Relaxed crystal structures

GaTeBr (P-3m1), relaxed in r2SCAN+rVV10:
{"group": "P-3m1", "cell": {"a": 4.088, "c": 13.47}, "sites": [["Te", "2d", "1/3", "2/3", 0.1331], ["Ga", "2d", "1/3", "2/3", 0.7764], ["Br", "2d", "1/3", "2/3", 0.6083]]}

GaTeI (P3m1), relaxed in r2SCAN:
{"group": "P3m1", "cell": {"a": 4.169, "c": 7.264}, "sites": [["Ga", "1a", 0, 0, 0.1633], ["I", "1a", 0, 0, 0.5058], ["Te", "1b", "1/3", "2/3", -0.0009]]}

InGaTe2I2 (P3m1), relaxed in r2SCAN+rVV10:
{"group": "P3m1", "cell": {"a": 4.237, "c": 14.307}, "sites": [["Te", "1b", "1/3", "2/3", 0], ["Ga", "1a", 0, 0, 0.0809], ["I", "1a", 0, 0, 0.2553], ["Te", "1b", "1/3", "2/3", 0.4849], ["In", "1a", 0, 0, 0.5817], ["I", "1a", 0, 0, 0.7677]]}

Ga3Te3I2Br (P31m), relaxed in r2SCAN+rVV10:
{"group": "P31m", "cell": {"a": 7.127, "c": 6.962}, "sites": [["Ga", "1a", 0, 0, 0.172], ["Ga", "2b", "1/3", "2/3", 0.1668], ["Te", "3c", 0.3311, 0, -0.0046], ["Br", "1a", 0, 0, 0.5006], ["I", "2b", "1/3", "2/3", 0.5238]]}
